Relaxed structures from a DFT study of these cases:
- a 2-atom W cluster on TiN(111), with a full layer of O in the places of the next N, and H on one O in three
- a single W adatom on TiN(111), with a full layer of O in the places of the next N, and H on one O in three
- a 3-atom W cluster on TiN(111), with a full layer of O in the places of the next N, and H on one O in three
- a 4-atom W cluster on TiN(111), with a full layer of O in the places of the next N, and H on one O in three
- a 5-atom W cluster on TiN(111), with a full layer of O in the places of the next N, and H on one O in three
- a 6-atom W cluster on TiN(111), with a full layer of O in the places of the next N, and H on one O in three

They can include metastable forms and reference structures, such as a clean host or a free molecule. Learned potentials proposed many of the starting structures, and made any amorphous part.

A slab (H4N36O24Ti48W4, net moment 2.9 μB), relaxed in r2SCAN+rVV10 with the first 48 atoms held:
116
Lattice="10.3475 0 0 -5.1737 8.9612 0 0 0 28.8" pbc="T T F"
O 4.307 1.491 2
O 9.481 1.491 2
O 1.72 2.984 2
O 6.894 2.984 2
O -0.866 4.478 2
O 4.307 4.478 2
O 1.72 5.971 2
O 6.894 5.971 2
O -0.866 7.465 2
O 4.307 7.465 2
O -3.454 8.958 2
O 1.72 8.958 2
Ti 0.858 1.491 2.95
Ti 6.032 1.491 2.95
Ti 3.445 2.984 2.95
Ti 8.618 2.984 2.95
Ti 0.858 4.478 2.95
Ti 6.032 4.478 2.95
Ti -1.729 5.971 2.95
Ti 3.445 5.971 2.95
Ti 0.858 7.465 2.95
Ti 6.031 7.465 2.95
Ti -1.729 8.958 2.95
Ti 3.445 8.958 2.95
N 2.583 1.491 4.17
N 7.756 1.491 4.17
N -0.004 2.984 4.17
N 5.17 2.984 4.17
N 2.583 4.478 4.17
N 7.756 4.478 4.17
N -0.004 5.971 4.17
N 5.17 5.971 4.17
N -2.591 7.465 4.17
N 2.583 7.465 4.17
N -0.004 8.958 4.17
N 5.17 8.958 4.17
Ti 4.307 1.491 5.389
Ti 9.481 1.491 5.389
Ti 1.72 2.984 5.389
Ti 6.894 2.984 5.389
Ti -0.866 4.478 5.389
Ti 4.307 4.478 5.389
Ti 1.72 5.971 5.389
Ti 6.894 5.971 5.389
Ti -0.866 7.465 5.389
Ti 4.307 7.465 5.389
Ti -3.454 8.958 5.389
Ti 1.72 8.958 5.389
N 0.857 1.491 6.616
N 6.032 1.494 6.616
N 3.446 2.984 6.616
N 8.623 2.984 6.614
N 0.857 4.477 6.616
N 6.032 4.473 6.616
N -1.729 5.974 6.615
N 3.442 5.971 6.615
N 0.86 7.468 6.615
N 6.034 7.461 6.615
N -1.732 8.957 6.616
N 3.444 8.954 6.615
Ti 5.166 0.002 7.841
Ti 2.583 1.496 7.844
Ti 7.76 1.49 7.839
Ti 2.583 4.471 7.844
Ti 7.759 4.477 7.84
Ti 0.001 5.975 7.847
Ti 5.166 5.965 7.842
Ti 5.174 8.953 7.847
Ti 0.004 2.984 7.86
Ti 5.164 2.984 7.854
Ti -2.593 7.468 7.854
Ti 2.581 7.46 7.854
N 4.317 1.494 9.066
N 9.478 1.504 9.063
N 1.712 2.984 9.071
N 6.885 2.984 9.074
N -0.87 4.464 9.062
N 4.317 4.474 9.066
N -3.449 5.98 9.073
N 1.725 5.984 9.07
N -0.875 7.459 9.063
N 4.299 7.47 9.062
N -3.449 8.945 9.07
N 1.725 8.949 9.073
Ti 3.495 0.02 10.219
Ti 0.853 1.428 10.214
Ti 3.417 2.984 10.194
Ti 0.852 4.54 10.213
Ti 3.494 5.948 10.218
Ti 8.661 0.066 10.253
Ti 6.07 1.427 10.266
Ti 8.546 2.985 10.275
Ti 6.069 4.541 10.266
Ti -1.685 5.902 10.253
Ti 0.776 7.47 10.261
Ti 5.95 7.459 10.261
O 5.164 0.003 11.284
O 7.758 1.487 11.272
O 7.757 4.481 11.272
O 0 5.976 11.278
O 5.164 5.965 11.284
O 5.174 8.954 11.278
O 2.577 1.46 11.377
O -0.003 2.984 11.375
O 5.181 2.984 11.377
O 2.577 4.508 11.377
O -2.592 7.451 11.397
O 2.582 7.479 11.398
H 0.114 2.985 12.355
H 5.069 2.985 12.357
H -2.58 7.359 12.357
H 2.595 7.575 12.357
W 2.613 1.768 13.381
W 2.614 4.202 13.381
W 1.44 2.985 15.125
W 3.794 2.985 15.126

A slab (H4N36O24Ti48W4, net moment 2 μB), relaxed in r2SCAN+rVV10 with the first 48 atoms held:
116
Lattice="10.3475 0 0 -5.1737 8.9612 0 0 0 28.8" pbc="T T F"
O 4.307 1.491 2
O 9.481 1.491 2
O 1.72 2.984 2
O 6.894 2.984 2
O -0.866 4.478 2
O 4.307 4.478 2
O 1.72 5.971 2
O 6.894 5.971 2
O -0.866 7.465 2
O 4.307 7.465 2
O -3.454 8.958 2
O 1.72 8.958 2
Ti 0.858 1.491 2.95
Ti 6.032 1.491 2.95
Ti 3.445 2.984 2.95
Ti 8.618 2.984 2.95
Ti 0.858 4.478 2.95
Ti 6.032 4.478 2.95
Ti -1.729 5.971 2.95
Ti 3.445 5.971 2.95
Ti 0.858 7.465 2.95
Ti 6.031 7.465 2.95
Ti -1.729 8.958 2.95
Ti 3.445 8.958 2.95
N 2.583 1.491 4.17
N 7.756 1.491 4.17
N -0.004 2.984 4.17
N 5.17 2.984 4.17
N 2.583 4.478 4.17
N 7.756 4.478 4.17
N -0.004 5.971 4.17
N 5.17 5.971 4.17
N -2.591 7.465 4.17
N 2.583 7.465 4.17
N -0.004 8.958 4.17
N 5.17 8.958 4.17
Ti 4.307 1.491 5.389
Ti 9.481 1.491 5.389
Ti 1.72 2.984 5.389
Ti 6.894 2.984 5.389
Ti -0.866 4.478 5.389
Ti 4.307 4.478 5.389
Ti 1.72 5.971 5.389
Ti 6.894 5.971 5.389
Ti -0.866 7.465 5.389
Ti 4.307 7.465 5.389
Ti -3.454 8.958 5.389
Ti 1.72 8.958 5.389
N 0.857 1.496 6.614
N 6.033 1.501 6.622
N 3.456 2.984 6.615
N 8.617 2.987 6.624
N 0.858 4.47 6.618
N 6.03 4.473 6.619
N -1.734 5.968 6.615
N 3.443 5.974 6.617
N 0.858 7.463 6.613
N 6.031 7.466 6.616
N -1.726 8.955 6.615
N 3.441 8.958 6.615
Ti 5.182 0.004 7.842
Ti 10.335 0.008 7.838
Ti 2.583 1.496 7.825
Ti 7.766 1.482 7.841
Ti 2.593 4.471 7.848
Ti -0.009 5.967 7.826
Ti 5.171 5.965 7.832
Ti -0.012 2.973 7.871
Ti 5.177 2.996 7.89
Ti 7.745 4.475 7.873
Ti -2.591 7.462 7.856
Ti 2.579 7.471 7.86
N -3.432 8.959 9.043
N -0.868 1.505 9.08
N 4.315 1.504 9.074
N 1.714 2.984 9.068
N 6.881 2.993 9.102
N -0.862 4.468 9.078
N 4.32 4.468 9.085
N -3.433 5.964 9.054
N 1.72 5.973 9.058
N -0.888 7.46 9.062
N 4.297 7.463 9.054
N 1.713 8.955 9.06
Ti 8.614 0.046 10.186
Ti 0.915 1.445 10.214
Ti 3.464 5.892 10.228
Ti 6.021 7.438 10.154
Ti 0.757 7.465 10.222
Ti 3.495 0.071 10.256
Ti 6.057 1.429 10.254
Ti 3.361 2.984 10.264
Ti 8.549 3.009 10.258
Ti 0.895 4.547 10.257
Ti 6.047 4.587 10.291
Ti -1.691 5.896 10.27
O 2.584 1.484 11.277
O 2.581 4.48 11.281
O 7.751 4.491 11.302
O -0.003 5.972 11.273
O 2.512 7.414 11.318
O -5.121 8.919 11.291
O -0.002 8.948 11.282
O 0.013 2.972 11.396
O 5.161 2.994 11.403
O -2.586 7.475 11.379
O 7.771 1.473 11.493
O 5.119 6.128 11.476
H 2.42 7.431 12.308
H -2.627 7.505 12.346
H 0.069 2.95 12.362
H 5.122 2.989 12.365
W 4.713 7.791 12.883
W 8.343 0.819 13.347
W 2.908 7.875 14.764
W 10.07 0.026 14.952

A slab (H4N36O24Ti48W4), relaxed in r2SCAN+rVV10 with the first 48 atoms held:
116
Lattice="10.3475 0 0 -5.1737 8.9612 0 0 0 28.8" pbc="T T F"
O 4.307 1.491 2
O 9.481 1.491 2
O 1.72 2.984 2
O 6.894 2.984 2
O -0.866 4.478 2
O 4.307 4.478 2
O 1.72 5.971 2
O 6.894 5.971 2
O -0.866 7.465 2
O 4.307 7.465 2
O -3.454 8.958 2
O 1.72 8.958 2
Ti 0.858 1.491 2.95
Ti 6.032 1.491 2.95
Ti 3.445 2.984 2.95
Ti 8.618 2.984 2.95
Ti 0.858 4.478 2.95
Ti 6.032 4.478 2.95
Ti -1.729 5.971 2.95
Ti 3.445 5.971 2.95
Ti 0.858 7.465 2.95
Ti 6.031 7.465 2.95
Ti -1.729 8.958 2.95
Ti 3.445 8.958 2.95
N 2.583 1.491 4.17
N 7.756 1.491 4.17
N -0.004 2.984 4.17
N 5.17 2.984 4.17
N 2.583 4.478 4.17
N 7.756 4.478 4.17
N -0.004 5.971 4.17
N 5.17 5.971 4.17
N -2.591 7.465 4.17
N 2.583 7.465 4.17
N -0.004 8.958 4.17
N 5.17 8.958 4.17
Ti 4.307 1.491 5.389
Ti 9.481 1.491 5.389
Ti 1.72 2.984 5.389
Ti 6.894 2.984 5.389
Ti -0.866 4.478 5.389
Ti 4.307 4.478 5.389
Ti 1.72 5.971 5.389
Ti 6.894 5.971 5.389
Ti -0.866 7.465 5.389
Ti 4.307 7.465 5.389
Ti -3.454 8.958 5.389
Ti 1.72 8.958 5.389
N 0.864 1.49 6.612
N 6.029 1.496 6.612
N -1.724 2.985 6.613
N 3.449 2.983 6.618
N 0.857 4.481 6.613
N 6.029 4.475 6.611
N -1.731 5.971 6.612
N 3.44 5.973 6.611
N 0.854 7.466 6.611
N 6.033 7.46 6.609
N -1.726 8.959 6.617
N 3.445 8.958 6.609
Ti 2.579 1.493 7.837
Ti 7.75 1.492 7.824
Ti 0.011 2.979 7.827
Ti 2.586 4.477 7.836
Ti 7.753 4.467 7.835
Ti -0.007 5.974 7.84
Ti 5.157 5.969 7.836
Ti -2.595 7.471 7.849
Ti 2.576 7.475 7.83
Ti 5.174 8.957 7.817
Ti 5.182 0.008 7.859
Ti 5.175 2.985 7.859
N -0.853 1.499 9.045
N 4.31 7.453 9.05
N 1.708 8.941 9.048
N 1.721 0.003 9.067
N 4.321 1.495 9.082
N 1.715 2.986 9.063
N 6.884 2.983 9.074
N -0.87 4.493 9.062
N 4.32 4.47 9.061
N -3.447 5.987 9.064
N 1.719 5.967 9.075
N -0.876 7.454 9.058
Ti 8.601 0.008 10.144
Ti 3.412 3.014 10.219
Ti 8.58 3.037 10.233
Ti -1.67 8.931 10.246
Ti 6.106 1.435 10.264
Ti 0.876 1.476 10.258
Ti 0.853 4.473 10.295
Ti 6.069 4.559 10.253
Ti 3.47 5.89 10.251
Ti -1.732 5.998 10.333
Ti 0.779 7.459 10.263
Ti 6.031 7.465 10.287
O 5.191 0.004 11.28
O -0.048 2.991 11.31
O -2.59 4.487 11.257
O 2.57 4.472 11.27
O -0.009 5.962 11.265
O 5.155 5.981 11.26
O -2.615 7.502 11.277
O 5.045 8.908 11.306
O 2.648 1.516 11.389
O 7.909 1.471 11.377
O 5.195 2.995 11.39
O 2.575 7.459 11.37
H 2.618 7.532 12.331
H 5.193 3.025 12.354
W -0.586 1.445 12.715
W 2.071 1.075 13.256
H -1.192 2.861 13.705
W 0.638 2.552 14.49
H -2.915 8.732 14.504
W 0.316 0.276 14.699

A slab (H4N36O24Ti48W4, net moment 1.1 μB), relaxed in r2SCAN+rVV10 with the first 48 atoms held:
116
Lattice="10.3475 0 0 -5.1737 8.9612 0 0 0 28.8" pbc="T T F"
O 4.307 1.491 2
O 9.481 1.491 2
O 1.72 2.984 2
O 6.894 2.984 2
O -0.866 4.478 2
O 4.307 4.478 2
O 1.72 5.971 2
O 6.894 5.971 2
O -0.866 7.465 2
O 4.307 7.465 2
O -3.454 8.958 2
O 1.72 8.958 2
Ti 0.858 1.491 2.95
Ti 6.032 1.491 2.95
Ti 3.445 2.984 2.95
Ti 8.618 2.984 2.95
Ti 0.858 4.478 2.95
Ti 6.032 4.478 2.95
Ti -1.729 5.971 2.95
Ti 3.445 5.971 2.95
Ti 0.858 7.465 2.95
Ti 6.031 7.465 2.95
Ti -1.729 8.958 2.95
Ti 3.445 8.958 2.95
N 2.583 1.491 4.17
N 7.756 1.491 4.17
N -0.004 2.984 4.17
N 5.17 2.984 4.17
N 2.583 4.478 4.17
N 7.756 4.478 4.17
N -0.004 5.971 4.17
N 5.17 5.971 4.17
N -2.591 7.465 4.17
N 2.583 7.465 4.17
N -0.004 8.958 4.17
N 5.17 8.958 4.17
Ti 4.307 1.491 5.389
Ti 9.481 1.491 5.389
Ti 1.72 2.984 5.389
Ti 6.894 2.984 5.389
Ti -0.866 4.478 5.389
Ti 4.307 4.478 5.389
Ti 1.72 5.971 5.389
Ti 6.894 5.971 5.389
Ti -0.866 7.465 5.389
Ti 4.307 7.465 5.389
Ti -3.454 8.958 5.389
Ti 1.72 8.958 5.389
N 0.854 1.492 6.615
N 6.029 1.493 6.615
N 3.447 2.985 6.615
N 8.616 2.986 6.614
N 0.858 4.477 6.615
N 6.033 4.478 6.619
N -1.732 5.975 6.616
N 3.447 5.973 6.616
N 0.861 7.466 6.618
N 6.037 7.462 6.618
N -1.732 8.952 6.612
N 3.44 8.958 6.614
Ti 2.58 1.483 7.832
Ti 7.756 1.494 7.84
Ti -0.014 2.987 7.841
Ti 2.584 4.482 7.848
Ti -0.007 5.97 7.833
Ti 5.164 5.97 7.845
Ti 5.164 8.953 7.84
Ti 5.167 2.995 7.858
Ti -2.582 4.487 7.862
Ti -2.588 7.461 7.864
Ti 2.585 7.457 7.852
Ti -0.011 8.955 7.853
N 4.321 1.483 9.05
N 6.904 -0.001 9.067
N -0.862 1.506 9.07
N 1.718 2.978 9.055
N 6.881 2.982 9.072
N -0.882 4.465 9.055
N 4.32 4.469 9.078
N 1.723 5.983 9.061
N 6.895 5.976 9.086
N -0.881 7.46 9.072
N 4.296 7.476 9.064
N -3.444 8.955 9.063
Ti 3.454 2.916 10.229
Ti 0.821 4.522 10.18
Ti 3.489 5.949 10.21
Ti 0.808 7.495 10.221
Ti 5.975 7.501 10.229
Ti 3.483 0.063 10.257
Ti 8.657 0.072 10.27
Ti 0.896 1.428 10.252
Ti 6.049 1.442 10.282
Ti 8.537 2.987 10.265
Ti 6.078 4.496 10.266
Ti -1.703 5.92 10.253
O 2.53 4.417 11.195
O -0.003 0.007 11.274
O 2.573 1.49 11.277
O 7.758 1.494 11.272
O -2.572 4.483 11.286
O -0.009 8.951 11.279
O 5.191 2.936 11.409
O -0.012 2.976 11.381
O 0.021 5.973 11.45
O 5.176 6.053 11.396
O -2.589 7.478 11.397
O 2.591 7.495 11.352
H -0.016 3.096 12.347
H 2.552 7.221 12.305
H -2.551 7.52 12.36
W 2.508 4.516 13.154
W 4.944 3.421 13.338
W 0.651 5.929 13.346
W 4.738 5.579 13.355
H 5.14 4.596 14.899

A slab (H4N36O24Ti48W4, net moment 7.3 μB), relaxed in r2SCAN+rVV10 with the first 48 atoms held:
116
Lattice="10.3475 0 0 -5.1737 8.9612 0 0 0 28.8" pbc="T T F"
O 4.307 1.491 2
O 9.481 1.491 2
O 1.72 2.984 2
O 6.894 2.984 2
O -0.866 4.478 2
O 4.307 4.478 2
O 1.72 5.971 2
O 6.894 5.971 2
O -0.866 7.465 2
O 4.307 7.465 2
O -3.454 8.958 2
O 1.72 8.958 2
Ti 0.858 1.491 2.95
Ti 6.032 1.491 2.95
Ti 3.445 2.984 2.95
Ti 8.618 2.984 2.95
Ti 0.858 4.478 2.95
Ti 6.032 4.478 2.95
Ti -1.729 5.971 2.95
Ti 3.445 5.971 2.95
Ti 0.858 7.465 2.95
Ti 6.031 7.465 2.95
Ti -1.729 8.958 2.95
Ti 3.445 8.958 2.95
N 2.583 1.491 4.17
N 7.756 1.491 4.17
N -0.004 2.984 4.17
N 5.17 2.984 4.17
N 2.583 4.478 4.17
N 7.756 4.478 4.17
N -0.004 5.971 4.17
N 5.17 5.971 4.17
N -2.591 7.465 4.17
N 2.583 7.465 4.17
N -0.004 8.958 4.17
N 5.17 8.958 4.17
Ti 4.307 1.491 5.389
Ti 9.481 1.491 5.389
Ti 1.72 2.984 5.389
Ti 6.894 2.984 5.389
Ti -0.866 4.478 5.389
Ti 4.307 4.478 5.389
Ti 1.72 5.971 5.389
Ti 6.894 5.971 5.389
Ti -0.866 7.465 5.389
Ti 4.307 7.465 5.389
Ti -3.454 8.958 5.389
Ti 1.72 8.958 5.389
N 0.856 1.491 6.618
N 6.031 1.49 6.617
N 3.447 2.982 6.614
N 8.619 2.985 6.617
N 0.856 4.477 6.614
N 6.033 4.475 6.618
N -1.732 5.978 6.617
N 3.446 5.974 6.614
N -4.308 7.464 6.617
N 0.86 7.467 6.618
N -1.733 8.952 6.617
N 3.445 8.958 6.617
Ti 2.588 1.489 7.829
Ti 7.756 1.49 7.839
Ti 2.583 4.477 7.843
Ti -0.008 5.968 7.829
Ti 5.169 5.976 7.828
Ti -0.002 2.987 7.856
Ti 5.166 2.985 7.856
Ti -2.585 4.487 7.858
Ti -2.591 7.465 7.887
Ti 2.584 7.461 7.855
Ti 5.175 8.948 7.858
Ti -0.016 8.959 7.858
N 4.322 1.488 9.063
N 9.478 1.501 9.072
N 1.708 2.974 9.056
N 6.886 2.977 9.072
N -0.876 4.466 9.063
N 4.322 4.472 9.056
N -3.45 5.982 9.077
N 1.718 5.987 9.056
N -0.878 7.462 9.077
N 4.302 7.478 9.063
N -3.446 8.95 9.077
N 1.731 8.955 9.072
Ti 3.479 0.045 10.249
Ti 0.86 1.422 10.236
Ti 3.414 2.952 10.189
Ti 0.846 4.52 10.188
Ti 6.09 4.514 10.236
Ti -1.704 5.918 10.249
Ti 3.487 5.96 10.188
Ti 0.798 7.497 10.236
Ti 5.973 7.47 10.249
Ti 8.663 0.062 10.28
Ti 6.065 1.42 10.279
Ti 8.54 2.991 10.279
O 2.583 4.478 11.183
O 5.163 0.002 11.287
O 7.756 1.49 11.268
O -2.583 4.48 11.287
O 5.167 8.949 11.287
O 2.575 1.502 11.435
O -0.014 2.97 11.36
O 5.187 2.983 11.361
O 0.01 5.971 11.436
O 5.163 5.96 11.435
O -2.591 7.464 11.402
O 2.575 7.481 11.359
H 0.182 3.089 12.322
H 4.989 3.094 12.323
H 2.577 7.25 12.321
H -2.589 7.468 12.368
W 2.582 4.478 13.165
W 2.634 2.023 13.362
W 0.436 5.657 13.362
W 4.669 5.766 13.361

A slab (H4N36O24Ti48W4, net moment 7 μB), relaxed in RPBE with the first 48 atoms held:
116
Lattice="10.3475 0 0 -5.1737 8.9612 0 0 0 28.8" pbc="T T F"
O 4.307 1.491 2
O 9.481 1.491 2
O 1.72 2.984 2
O 6.894 2.984 2
O -0.866 4.478 2
O 4.307 4.478 2
O 1.72 5.971 2
O 6.894 5.971 2
O -0.866 7.465 2
O 4.307 7.465 2
O -3.454 8.958 2
O 1.72 8.958 2
Ti 0.858 1.491 2.95
Ti 6.032 1.491 2.95
Ti 3.445 2.984 2.95
Ti 8.619 2.984 2.95
Ti 0.858 4.478 2.95
Ti 6.032 4.478 2.95
Ti -1.729 5.971 2.95
Ti 3.445 5.971 2.95
Ti 0.858 7.465 2.95
Ti 6.031 7.465 2.95
Ti -1.729 8.958 2.95
Ti 3.445 8.958 2.95
N 2.583 1.491 4.17
N 7.756 1.491 4.17
N -0.004 2.984 4.17
N 5.17 2.984 4.17
N 2.583 4.478 4.17
N 7.756 4.478 4.17
N -0.004 5.971 4.17
N 5.17 5.971 4.17
N -2.591 7.465 4.17
N 2.583 7.465 4.17
N -0.004 8.958 4.17
N 5.17 8.958 4.17
Ti 4.307 1.491 5.389
Ti 9.481 1.491 5.389
Ti 1.72 2.984 5.389
Ti 6.894 2.984 5.389
Ti -0.866 4.478 5.389
Ti 4.307 4.478 5.389
Ti 1.72 5.971 5.389
Ti 6.894 5.971 5.389
Ti -0.866 7.465 5.389
Ti 4.307 7.465 5.389
Ti -3.454 8.958 5.389
Ti 1.72 8.958 5.389
N 3.447 2.982 6.647
N 8.619 2.986 6.65
N 0.856 4.477 6.647
N 3.446 5.974 6.647
N 3.446 8.958 6.65
N 0.856 1.491 6.652
N 6.031 1.49 6.65
N 6.033 4.476 6.652
N -1.732 5.978 6.65
N -4.308 7.464 6.65
N 0.86 7.467 6.652
N -1.733 8.952 6.65
Ti 2.588 1.489 7.88
Ti 7.757 1.491 7.889
Ti -0.001 2.987 7.909
Ti 5.166 2.986 7.909
Ti -2.585 4.488 7.914
Ti 2.583 4.478 7.899
Ti -0.008 5.967 7.879
Ti 5.168 5.977 7.879
Ti -2.591 7.465 7.942
Ti 2.583 7.461 7.908
Ti 5.175 8.948 7.914
Ti -0.016 8.958 7.914
N -0.865 1.5 9.148
N 4.32 1.488 9.135
N 1.707 2.975 9.13
N 6.885 2.981 9.148
N -0.875 4.468 9.135
N 4.322 4.47 9.13
N 1.719 5.988 9.13
N 4.303 7.477 9.135
N 1.728 8.953 9.148
N -3.446 5.981 9.155
N -0.879 7.467 9.154
N -3.449 8.947 9.155
Ti 3.477 0.05 10.345
Ti 0.863 1.425 10.334
Ti 3.413 2.954 10.275
Ti 0.848 4.52 10.274
Ti 6.086 4.516 10.334
Ti -1.698 5.917 10.345
Ti 3.487 5.959 10.273
Ti 0.798 7.493 10.333
Ti 5.97 7.465 10.345
Ti 8.664 0.062 10.369
Ti 6.065 1.419 10.369
Ti 8.54 2.992 10.369
O 2.583 4.478 11.337
O 5.165 0.002 11.409
O 7.757 1.491 11.391
O -2.584 4.479 11.41
O 5.167 8.95 11.411
O -0.013 2.973 11.488
O 5.183 2.983 11.489
O -2.59 7.465 11.535
O 2.577 7.478 11.487
O 2.583 1.523 11.613
O 0.025 5.955 11.613
O 5.141 5.956 11.613
H 0.188 3.096 12.454
H 4.979 3.096 12.455
H 2.581 7.242 12.453
H -2.589 7.465 12.507
W 2.582 4.478 13.344
W 2.632 2.017 13.553
W 0.431 5.662 13.554
W 4.676 5.768 13.552

A slab (H4N36O24Ti48W4, net moment 6.5 μB), relaxed in PBEsol with the first 48 atoms held:
116
Lattice="10.3475 0 0 -5.1737 8.9612 0 0 0 28.8" pbc="T T F"
O 4.307 1.491 2
O 9.481 1.491 2
O 1.72 2.984 2
O 6.894 2.984 2
O -0.866 4.478 2
O 4.307 4.478 2
O 1.72 5.971 2
O 6.894 5.971 2
O -0.866 7.465 2
O 4.307 7.465 2
O -3.454 8.958 2
O 1.72 8.958 2
Ti 0.858 1.491 2.95
Ti 6.032 1.491 2.95
Ti 3.445 2.984 2.95
Ti 8.619 2.984 2.95
Ti 0.858 4.478 2.95
Ti 6.032 4.478 2.95
Ti -1.729 5.971 2.95
Ti 3.445 5.971 2.95
Ti 0.858 7.465 2.95
Ti 6.031 7.465 2.95
Ti -1.729 8.958 2.95
Ti 3.445 8.958 2.95
N 2.583 1.491 4.17
N 7.756 1.491 4.17
N -0.004 2.984 4.17
N 5.17 2.984 4.17
N 2.583 4.478 4.17
N 7.756 4.478 4.17
N -0.004 5.971 4.17
N 5.17 5.971 4.17
N -2.591 7.465 4.17
N 2.583 7.465 4.17
N -0.004 8.958 4.17
N 5.17 8.958 4.17
Ti 4.307 1.491 5.389
Ti 9.481 1.491 5.389
Ti 1.72 2.984 5.389
Ti 6.894 2.984 5.389
Ti -0.866 4.478 5.389
Ti 4.307 4.478 5.389
Ti 1.72 5.971 5.389
Ti 6.894 5.971 5.389
Ti -0.866 7.465 5.389
Ti 4.307 7.465 5.389
Ti -3.454 8.958 5.389
Ti 1.72 8.958 5.389
N 0.856 1.491 6.607
N 6.032 1.49 6.604
N 3.447 2.982 6.601
N 8.618 2.985 6.604
N 0.855 4.477 6.601
N 6.032 4.476 6.607
N -1.733 5.979 6.605
N 3.446 5.974 6.601
N -4.307 7.465 6.605
N 0.86 7.467 6.607
N -1.733 8.951 6.604
N 3.446 8.959 6.604
Ti 2.587 1.487 7.807
Ti 7.757 1.491 7.817
Ti -0.005 2.988 7.834
Ti 5.167 2.982 7.834
Ti -2.585 4.487 7.836
Ti 2.583 4.478 7.82
Ti -0.009 5.969 7.808
Ti 5.17 5.977 7.808
Ti 2.587 7.464 7.834
Ti 5.174 8.947 7.836
Ti -0.016 8.959 7.835
Ti -2.591 7.465 7.868
N -0.866 1.501 9.04
N 4.325 1.484 9.025
N 1.706 2.975 9.02
N 6.885 2.981 9.041
N -0.881 4.466 9.025
N 4.323 4.47 9.021
N -3.446 5.981 9.048
N 1.721 5.989 9.021
N -0.879 7.466 9.047
N 4.305 7.483 9.026
N -3.449 8.947 9.047
N 1.728 8.953 9.04
Ti 3.424 2.944 10.136
Ti 0.835 4.516 10.136
Ti 3.489 5.973 10.138
Ti 3.483 0.044 10.206
Ti 8.664 0.061 10.238
Ti 0.855 1.426 10.196
Ti 6.064 1.42 10.237
Ti 8.541 2.992 10.238
Ti 6.089 4.508 10.198
Ti -1.707 5.914 10.207
Ti 0.803 7.501 10.196
Ti 5.972 7.474 10.209
O 2.583 4.476 11.096
O 5.166 0 11.247
O 7.756 1.491 11.224
O -2.587 4.48 11.247
O 5.169 8.955 11.248
O -0.014 2.972 11.317
O 5.185 2.982 11.319
O 2.575 7.482 11.317
O 2.586 1.508 11.422
O 0.013 5.957 11.428
O 5.154 5.965 11.43
O -2.59 7.464 11.355
H 0.225 3.125 12.283
H 4.937 3.114 12.284
H 2.582 7.196 12.283
H -2.587 7.462 12.331
W 2.582 4.473 13.052
W 2.639 2.057 13.296
W 0.474 5.64 13.299
W 4.618 5.768 13.297

A slab (H4N36O24Ti48W4, net moment 2.5 μB), relaxed in RPBE with the first 48 atoms held:
116
Lattice="10.3475 0 0 -5.1737 8.9612 0 0 0 28.8" pbc="T T F"
O 4.307 1.491 2
O 9.481 1.491 2
O 1.72 2.984 2
O 6.894 2.984 2
O -0.866 4.478 2
O 4.307 4.478 2
O 1.72 5.971 2
O 6.894 5.971 2
O -0.866 7.465 2
O 4.307 7.465 2
O -3.454 8.958 2
O 1.72 8.958 2
Ti 0.858 1.491 2.95
Ti 6.032 1.491 2.95
Ti 3.445 2.984 2.95
Ti 8.619 2.984 2.95
Ti 0.858 4.478 2.95
Ti 6.032 4.478 2.95
Ti -1.729 5.971 2.95
Ti 3.445 5.971 2.95
Ti 0.858 7.465 2.95
Ti 6.031 7.465 2.95
Ti -1.729 8.958 2.95
Ti 3.445 8.958 2.95
N 2.583 1.491 4.17
N 7.756 1.491 4.17
N -0.004 2.984 4.17
N 5.17 2.984 4.17
N 2.583 4.478 4.17
N 7.756 4.478 4.17
N -0.004 5.971 4.17
N 5.17 5.971 4.17
N -2.591 7.465 4.17
N 2.583 7.465 4.17
N -0.004 8.958 4.17
N 5.17 8.958 4.17
Ti 4.307 1.491 5.389
Ti 9.481 1.491 5.389
Ti 1.72 2.984 5.389
Ti 6.894 2.984 5.389
Ti -0.866 4.478 5.389
Ti 4.307 4.478 5.389
Ti 1.72 5.971 5.389
Ti 6.894 5.971 5.389
Ti -0.866 7.465 5.389
Ti 4.307 7.465 5.389
Ti -3.454 8.958 5.389
Ti 1.72 8.958 5.389
N 0.858 1.491 6.649
N 6.032 1.495 6.649
N -1.722 2.984 6.646
N 3.446 2.984 6.65
N 0.858 4.478 6.649
N 6.032 4.474 6.649
N -1.728 5.976 6.647
N 3.441 5.971 6.649
N 0.86 7.469 6.647
N 6.034 7.46 6.647
N -1.732 8.959 6.649
N 3.445 8.954 6.647
Ti 5.166 0.004 7.896
Ti 2.582 1.498 7.902
Ti 7.76 1.491 7.891
Ti 0.008 2.984 7.912
Ti 5.165 2.984 7.909
Ti 2.582 4.471 7.902
Ti 7.76 4.477 7.891
Ti 0.003 5.977 7.901
Ti 5.166 5.965 7.896
Ti -2.594 7.471 7.907
Ti 2.58 7.459 7.907
Ti 5.177 8.953 7.901
N -0.865 1.503 9.135
N 4.313 1.496 9.144
N 1.714 2.984 9.15
N 6.887 2.984 9.144
N -0.865 4.466 9.135
N 4.313 4.472 9.144
N -3.448 5.979 9.144
N 1.725 5.984 9.147
N -0.876 7.463 9.137
N 4.298 7.466 9.137
N -3.449 8.945 9.147
N 1.725 8.95 9.144
Ti 3.494 0.021 10.316
Ti 8.661 0.066 10.341
Ti 0.856 1.428 10.307
Ti 3.415 2.984 10.295
Ti 0.856 4.541 10.307
Ti -1.687 5.903 10.341
Ti 3.494 5.947 10.316
Ti 6.071 1.426 10.35
Ti 8.542 2.984 10.361
Ti 6.071 4.543 10.35
Ti 0.776 7.471 10.352
Ti 5.95 7.458 10.352
O 5.168 0.003 11.408
O 7.758 1.489 11.394
O 7.758 4.48 11.394
O -0.004 5.977 11.4
O 5.168 5.965 11.408
O 5.17 8.952 11.4
O -0.009 2.984 11.505
O 5.186 2.984 11.507
O -2.593 7.444 11.529
O 2.58 7.486 11.529
O 2.575 1.46 11.551
O 2.575 4.508 11.551
H 0.097 2.985 12.486
H 5.085 2.984 12.489
H -2.585 7.335 12.493
H 2.589 7.595 12.493
W 2.621 1.757 13.567
W 2.623 4.21 13.567
W 1.473 2.985 15.387
W 3.811 2.983 15.369
